Relaxed surfaces of Ta7O9Ba2S (P4/nmm)

Miller indices refer to the conventional cell with roughly a = 4.2 Å, c = 31.1 Å. A slab's termination, or an adsorbate's site, needn't be the most stable one. Unless it was free, the lattice is the bulk crystal's, which may come from another functional.

A (001) slab (4 Ba, 18 O, 2 S and 14 Ta atoms), relaxed in r2SCAN:
38
Lattice="4.2108 0 0 0 4.2108 0 0 0 44.1032" pbc="T T F"
S 1.053 1.053 7.894
Ba 3.158 3.158 8.363
O 3.158 1.053 10.4
O 1.053 3.158 10.4
Ta 1.053 1.053 10.51
Ta 3.158 1.053 12.475
Ta 1.053 3.158 12.475
O 3.158 3.158 12.57
Ta 1.053 1.053 14.606
O 3.158 1.053 14.605
O 1.053 3.158 14.605
O 3.158 3.158 16.641
Ta 3.158 1.053 16.728
Ta 1.053 3.158 16.728
Ta 1.053 1.053 18.705
O 3.158 1.053 18.825
O 1.053 3.158 18.825
Ba 3.158 3.158 20.699
O 1.053 1.053 20.806
O 3.158 3.158 23.297
Ba 1.053 1.053 23.404
O 3.158 1.053 25.278
O 1.053 3.158 25.278
Ta 3.158 3.158 25.398
Ta 3.158 1.053 27.375
Ta 1.053 3.158 27.375
O 1.053 1.053 27.462
O 3.158 1.053 29.498
O 1.053 3.158 29.498
Ta 3.158 3.158 29.498
O 1.053 1.053 31.533
Ta 3.158 1.053 31.628
Ta 1.053 3.158 31.628
Ta 3.158 3.158 33.594
O 3.158 1.053 33.703
O 1.053 3.158 33.703
Ba 1.053 1.053 35.74
S 3.158 3.158 36.209

A (100) slab (12 Ba, 54 O, 6 S and 42 Ta atoms), relaxed in r2SCAN:
114
Lattice="4.2108 0 0 0 31.1131 0 0 0 26.3271" pbc="T T F"
S 3.158 13.809 7.409
O 1.053 7.348 7.617
Ba 3.158 17.836 7.721
O 1.053 11.451 7.794
O 1.053 3.199 7.921
Ta 3.158 11.435 7.943
O 1.053 19.53 7.91
O 3.158 21.551 7.881
O 1.053 23.655 7.866
O 3.158 25.755 7.856
O 1.053 27.815 7.906
Ta 1.053 5.278 8.05
Ta 3.158 7.385 7.989
Ta 1.053 9.43 8.02
Ta 1.053 21.582 8.028
Ta 1.053 25.759 8.002
Ba 3.158 29.705 8.024
Ta 3.158 3.266 8.097
O 3.158 1.243 8.246
Ba 1.053 13.796 9.677
S 1.053 16.984 9.738
O 1.053 29.84 9.843
O 3.158 11.613 9.927
Ta 3.158 21.54 9.941
Ta 1.053 23.656 9.905
Ta 3.158 25.76 9.908
Ta 1.053 27.719 9.94
Ba 1.053 1.314 10.026
Ta 3.158 5.318 9.992
O 3.158 7.411 10.038
O 1.053 9.425 10.037
Ta 3.158 9.517 9.966
O 3.158 19.448 10.015
Ta 1.053 19.602 9.978
O 3.158 27.866 10.022
O 3.158 3.231 10.086
O 1.053 5.389 10.069
O 3.158 23.653 10.071
S 3.158 14.148 12.004
O 1.053 3.236 12.142
O 1.053 7.448 12.097
Ta 3.158 11.547 12.097
O 1.053 11.652 12.056
Ba 3.158 17.353 12.092
O 1.053 19.424 12.134
O 3.158 21.606 12.099
O 1.053 23.645 12.069
O 3.158 25.696 12.063
Ta 1.053 25.767 12.115
O 1.053 27.873 12.072
Ba 3.158 29.747 12.125
O 3.158 1.248 12.239
Ta 3.158 3.356 12.193
Ta 1.053 5.334 12.195
Ta 3.158 7.441 12.174
Ta 1.053 9.583 12.152
Ta 1.053 21.511 12.159
Ta 3.158 25.779 14.132
Ta 1.053 27.757 14.134
O 1.053 29.865 14.088
Ba 1.053 1.366 14.202
Ta 3.158 5.347 14.212
O 1.053 9.507 14.228
Ta 3.158 9.602 14.168
O 3.158 11.69 14.193
Ba 1.053 13.76 14.235
Ta 1.053 19.566 14.231
Ta 3.158 21.53 14.176
Ta 1.053 23.673 14.153
O 3.158 23.665 14.23
O 3.158 27.877 14.185
O 3.158 3.24 14.255
O 1.053 5.417 14.264
O 3.158 7.468 14.258
S 1.053 16.965 14.323
O 3.158 19.461 14.271
O 1.053 27.882 16.242
O 1.053 3.247 16.305
O 1.053 7.46 16.256
Ta 3.158 11.511 16.349
O 1.053 11.665 16.312
O 3.158 21.688 16.29
O 1.053 23.702 16.289
O 3.158 25.724 16.258
Ta 1.053 25.795 16.336
Ba 3.158 29.799 16.302
Ta 3.158 3.394 16.388
Ta 1.053 5.353 16.419
Ta 3.158 7.457 16.422
Ta 1.053 9.573 16.386
O 1.053 19.501 16.4
Ta 1.053 21.597 16.361
O 3.158 1.273 16.484
S 3.158 14.129 16.589
Ba 3.158 17.318 16.65
O 1.053 29.87 18.081
Ta 1.053 27.847 18.23
Ba 1.053 1.408 18.303
Ta 3.158 5.354 18.325
Ta 3.158 9.531 18.299
Ta 3.158 21.683 18.307
Ta 1.053 23.728 18.338
Ta 3.158 25.835 18.277
O 3.158 3.298 18.421
O 1.053 9.562 18.447
O 3.158 11.583 18.417
Ta 1.053 19.678 18.384
O 3.158 27.914 18.406
O 1.053 5.358 18.471
O 3.158 7.458 18.461
O 3.158 19.662 18.534
Ba 1.053 13.277 18.606
O 3.158 23.765 18.71
S 1.053 17.304 18.918

A (101) slab (12 Ba, 54 O, 6 S and 42 Ta atoms), relaxed in r2SCAN with the first 54 atoms held:
114
Lattice="4.2108 0 0 0 31.3968 0 0 0 30.0279" pbc="T T F"
O 3.158 1.929 12.317
Ta 1.053 2.047 12.333
O 1.053 18.298 12.408
Ta 3.158 18.408 12.423
Ta 3.158 4.01 12.599
Ta 1.053 20.353 12.686
Ta 1.053 6.109 12.883
O 3.158 6.11 12.883
O 1.053 22.463 12.972
Ta 3.158 22.465 12.972
Ta 3.158 8.22 13.169
Ta 1.053 24.563 13.256
Ta 1.053 10.165 13.432
O 3.158 10.275 13.447
Ta 3.158 26.526 13.522
O 1.053 26.644 13.538
S 1.053 12.753 13.782
O 3.158 28.606 13.803
Ba 1.053 15.96 14.216
Ba 3.158 31.186 14.152
O 1.053 1.647 14.404
O 3.158 18.016 14.495
Ta 1.053 3.727 14.685
O 3.158 3.807 14.696
Ta 3.158 20.071 14.773
O 1.053 20.162 14.785
O 1.053 5.828 14.97
O 3.158 22.18 15.058
O 3.158 7.846 15.243
Ta 1.053 7.937 15.255
O 1.053 24.202 15.332
Ta 3.158 24.281 15.343
O 1.053 9.993 15.533
O 3.158 26.362 15.624
Ba 3.158 12.048 15.812
Ba 1.053 28.219 15.875
S 3.158 15.255 16.246
O 1.053 30.799 16.225
O 3.158 1.364 16.49
Ta 1.053 1.482 16.506
O 1.053 17.733 16.581
Ta 3.158 17.844 16.596
Ta 3.158 3.445 16.772
Ta 1.053 19.789 16.859
Ta 1.053 5.544 17.056
O 3.158 5.546 17.056
O 1.053 21.898 17.145
Ta 3.158 21.9 17.145
Ta 3.158 7.655 17.342
Ta 1.053 23.999 17.429
Ta 1.053 9.6 17.605
O 3.158 9.71 17.62
Ta 3.158 25.961 17.695
O 1.053 26.079 17.711
S 3.158 16.898 7.502
O 1.053 19.134 8.16
Ta 3.158 19.146 8.281
O 1.053 23.199 8.481
Ta 1.053 21.099 8.649
Ta 3.158 23.086 8.847
Ta 1.053 25.185 9.183
O 1.053 27.26 9.339
Ta 3.158 27.173 9.499
Ba 1.053 16.72 9.706
O 3.158 29.154 9.907
Ba 3.158 0.417 10.096
O 3.158 18.661 10.241
O 1.053 2.264 10.292
O 3.158 4.302 10.552
Ta 3.158 20.715 10.58
O 1.053 20.797 10.639
Ta 1.053 4.285 10.687
O 1.053 6.389 10.853
O 3.158 22.801 10.879
O 3.158 8.477 11.114
Ta 3.158 24.876 11.115
O 1.053 24.783 11.164
Ta 1.053 8.444 11.252
O 1.053 10.516 11.402
O 3.158 26.934 11.471
Ba 3.158 12.297 11.569
Ba 1.053 28.823 11.689
S 3.158 15.742 11.854
O 1.053 31.376 11.95
O 3.158 28.029 18.078
S 1.053 12.266 18.173
Ba 3.158 30.582 18.339
Ba 1.053 15.711 18.459
O 1.053 1.074 18.557
O 3.158 17.492 18.626
Ta 3.158 19.564 18.776
Ta 1.053 3.132 18.913
O 3.158 3.226 18.864
O 1.053 19.532 18.914
O 1.053 5.208 19.149
O 3.158 21.619 19.175
Ta 3.158 23.723 19.341
O 3.158 7.211 19.389
Ta 1.053 7.293 19.448
O 1.053 23.706 19.476
O 3.158 25.744 19.736
O 1.053 9.348 19.787
Ba 1.053 27.591 19.932
O 1.053 30.251 20.121
Ba 3.158 11.288 20.322
Ta 1.053 0.835 20.529
O 3.158 0.748 20.689
Ta 3.158 2.823 20.845
Ta 1.053 4.922 21.181
Ta 3.158 6.909 21.379
O 3.158 4.81 21.547
Ta 1.053 8.862 21.747
O 3.158 8.874 21.867
S 1.053 11.11 22.526

A (101) slab (12 Ba, 54 O, 6 S and 42 Ta atoms), relaxed in r2SCAN:
114
Lattice="4.2108 0 0 0 31.3968 0 0 0 29.3572" pbc="T T F"
O 3.158 19.438 7.808
O 1.053 21.429 8.105
Ta 3.158 21.345 8.199
O 3.158 23.461 8.386
O 1.053 25.515 8.676
Ta 3.158 25.475 8.816
Ba 3.158 13.637 8.97
O 3.158 27.541 9.035
S 3.158 16.474 9.29
Ba 1.053 29.346 9.396
Ta 3.158 19.037 9.684
O 3.158 2.541 9.928
O 1.053 18.955 9.933
O 1.053 0.554 9.982
Ta 1.053 2.575 10.121
Ta 1.053 21.007 10.089
O 3.158 6.681 10.242
Ta 3.158 4.573 10.379
Ta 3.158 23.121 10.399
Ta 1.053 6.651 10.609
O 1.053 23.092 10.561
Ta 1.053 25.193 10.696
Ta 3.158 8.67 10.937
O 3.158 10.717 10.902
S 1.053 13.161 10.994
Ta 3.158 27.121 11.026
Ta 1.053 10.542 11.092
O 1.053 27.256 11.135
O 3.158 29.225 11.252
Ba 1.053 16.661 11.537
Ba 3.158 0.359 11.754
O 3.158 18.577 11.992
O 1.053 2.254 12.083
O 1.053 20.728 12.246
Ta 1.053 4.333 12.295
Ta 3.158 20.615 12.279
O 3.158 4.385 12.391
O 3.158 22.753 12.523
O 1.053 6.402 12.653
O 1.053 24.801 12.821
O 3.158 8.375 12.944
Ta 1.053 8.497 12.875
Ta 3.158 24.84 12.886
O 1.053 10.581 13.153
O 3.158 26.931 13.155
Ba 3.158 12.629 13.377
Ba 1.053 28.787 13.471
S 3.158 15.804 13.73
O 1.053 31.364 13.922
O 3.158 1.947 14.115
O 1.053 18.287 14.116
Ta 3.158 18.409 14.056
Ta 1.053 2.056 14.183
Ta 1.053 20.355 14.282
Ta 3.158 4.013 14.485
Ta 3.158 22.47 14.576
O 3.158 6.121 14.697
O 1.053 22.452 14.66
Ta 1.053 6.103 14.781
Ta 1.053 24.56 14.872
Ta 3.158 8.218 15.075
O 3.158 10.286 15.241
Ta 3.158 26.517 15.174
O 1.053 26.626 15.242
Ta 1.053 10.164 15.301
O 3.158 28.606 15.435
S 1.053 12.769 15.627
Ba 3.158 31.183 15.886
Ba 1.053 15.945 15.98
O 1.053 1.642 16.203
O 3.158 17.992 16.204
O 1.053 20.198 16.413
Ta 1.053 3.733 16.471
O 3.158 3.772 16.536
Ta 3.158 20.076 16.482
O 3.158 22.171 16.704
O 1.053 5.82 16.834
O 1.053 24.188 16.967
O 3.158 7.845 17.112
Ta 1.053 7.958 17.078
Ta 3.158 24.24 17.062
O 3.158 26.319 17.274
O 1.053 9.996 17.366
Ba 1.053 28.214 17.603
Ba 3.158 11.912 17.82
O 1.053 30.745 18.105
O 3.158 1.317 18.222
Ta 1.053 1.452 18.331
Ta 3.158 18.031 18.265
S 3.158 15.412 18.363
Ta 1.053 19.904 18.42
O 1.053 17.856 18.455
Ta 3.158 3.38 18.661
Ta 3.158 21.922 18.748
O 3.158 5.481 18.796
Ta 1.053 5.452 18.958
Ta 1.053 24 18.978
O 1.053 21.892 19.115
Ta 3.158 25.998 19.236
Ta 3.158 7.566 19.269
O 3.158 9.618 19.424
O 1.053 26.032 19.429
O 3.158 28.019 19.376
Ta 1.053 9.537 19.673
Ba 3.158 30.624 19.961
S 1.053 12.099 20.067
O 1.053 1.032 20.322
Ba 1.053 14.936 20.387
Ta 1.053 3.098 20.541
O 3.158 3.058 20.681
O 1.053 5.112 20.972
Ta 1.053 7.228 21.158
O 3.158 7.144 21.252
O 1.053 9.135 21.549

A (112) slab (16 Ba, 72 O, 8 S and 56 Ta atoms), relaxed in r2SCAN with the first 66 atoms held:
152
Lattice="5.955 0 0 0 31.6779 0 0 0 28.1394" pbc="T T F"
Ta 0 9.935 11.852
O 1.489 17.996 11.879
O 4.466 17.996 11.879
Ta 0 26.43 11.978
Ta 1.489 3.554 12.147
Ta 4.466 3.554 12.147
Ba 2.978 12.081 12.263
S 0 12.5 12.343
Ta 1.489 20.033 12.269
Ta 4.466 20.033 12.269
Ba 2.978 28.388 12.353
O 0 28.492 12.373
O 1.489 5.636 12.545
O 4.466 5.636 12.545
O 1.489 22.123 12.669
O 4.466 22.123 12.669
O 2.978 30.945 12.842
Ta 1.489 7.727 12.946
Ta 4.466 7.727 12.946
S 2.978 15.26 12.872
Ba 0 31.049 12.862
Ba 0 15.678 12.952
Ta 1.489 24.205 13.068
Ta 4.466 24.205 13.068
Ta 2.978 1.329 13.237
O 1.489 9.764 13.335
O 4.466 9.764 13.335
Ta 2.978 17.825 13.363
O 1.489 26.268 13.463
O 4.466 26.268 13.463
O 0 3.353 13.624
O 0 19.843 13.749
Ta 2.978 5.355 14.007
Ta 2.978 21.845 14.132
O 0 7.357 14.39
O 0 23.847 14.515
O 1.489 0.932 14.677
O 4.466 0.932 14.677
Ta 2.978 9.375 14.777
O 1.489 17.436 14.804
O 4.466 17.436 14.804
Ta 2.978 25.871 14.902
Ta 1.489 2.995 15.071
Ta 4.466 2.995 15.071
Ba 0 11.522 15.188
Ta 1.489 19.473 15.194
Ta 4.466 19.473 15.194
S 2.978 11.94 15.268
Ba 0 27.829 15.277
O 2.978 27.933 15.297
O 1.489 5.077 15.47
O 4.466 5.077 15.47
O 1.489 21.564 15.594
O 4.466 21.564 15.594
S 0 14.7 15.796
O 0 30.385 15.767
Ba 2.978 30.49 15.787
Ta 1.489 7.167 15.87
Ta 4.466 7.167 15.87
Ba 2.978 15.119 15.876
Ta 1.489 23.646 15.992
Ta 4.466 23.646 15.992
Ta 0 0.77 16.161
O 1.489 9.204 16.26
O 4.466 9.204 16.26
Ta 0 17.266 16.287
O 0 20.952 8.079
S 2.978 12.466 8.193
Ta 2.978 6.503 8.381
O 2.978 28.925 8.674
O 0 24.928 8.792
O 1.48 2.127 8.958
O 4.476 2.127 8.958
Ta 2.978 10.235 9.03
O 1.483 18.681 9.106
O 4.472 18.681 9.106
Ta 1.42 4.045 9.248
Ta 4.535 4.045 9.248
Ba 0 12.801 9.201
Ba 0 29.131 9.317
Ta 1.394 20.631 9.368
Ta 4.561 20.631 9.368
Ta 2.978 27.235 9.455
Ba 2.978 16.636 9.626
Ba 2.978 0.173 9.728
O 1.529 6.188 9.674
O 4.426 6.188 9.674
S 0 15.791 9.786
O 1.499 22.689 9.821
O 4.456 22.689 9.821
Ta 1.493 8.229 10.079
Ta 4.462 8.229 10.079
Ta 1.411 24.642 10.09
Ta 4.544 24.642 10.09
O 0 31.43 10.05
Ta 0 1.872 10.317
O 1.524 10.323 10.393
O 4.431 10.323 10.393
Ta 0 18.405 10.388
O 1.398 26.853 10.47
O 4.557 26.853 10.47
O 2.978 3.929 10.727
O 2.978 20.407 10.861
Ta 0 5.86 11.069
Ta 0 22.407 11.215
O 2.978 7.907 11.505
O 2.978 24.442 11.611
O 1.51 1.486 11.774
O 4.445 1.486 11.774
O 1.51 25.714 16.366
O 4.445 25.714 16.366
O 2.978 2.758 16.529
O 2.978 19.293 16.635
Ta 0 4.793 16.924
Ta 0 21.34 17.07
O 2.978 6.793 17.279
O 2.978 23.271 17.412
O 1.398 0.347 17.669
O 4.557 0.347 17.669
O 1.524 16.877 17.747
O 4.431 16.877 17.747
Ta 0 8.795 17.751
Ta 0 25.328 17.822
Ta 1.411 2.558 18.049
Ta 4.544 2.558 18.049
Ta 1.493 18.971 18.06
Ta 4.462 18.971 18.06
O 0 27.448 18.089
O 1.499 4.511 18.318
O 4.456 4.511 18.318
S 0 11.409 18.353
Ba 2.978 27.027 18.411
Ba 2.978 10.564 18.514
O 1.529 21.012 18.465
O 4.426 21.012 18.465
Ta 2.978 31.643 18.684
Ta 1.394 6.569 18.772
Ta 4.561 6.569 18.772
Ba 0 29.746 18.823
Ba 0 14.399 18.939
Ta 1.42 23.155 18.891
Ta 4.535 23.155 18.891
O 1.483 8.519 19.034
O 4.472 8.519 19.034
Ta 2.978 16.965 19.109
O 1.48 25.074 19.181
O 4.476 25.074 19.181
O 0 2.272 19.347
O 2.978 29.953 19.466
Ta 2.978 20.697 19.758
S 2.978 14.734 19.946
O 0 6.248 20.061
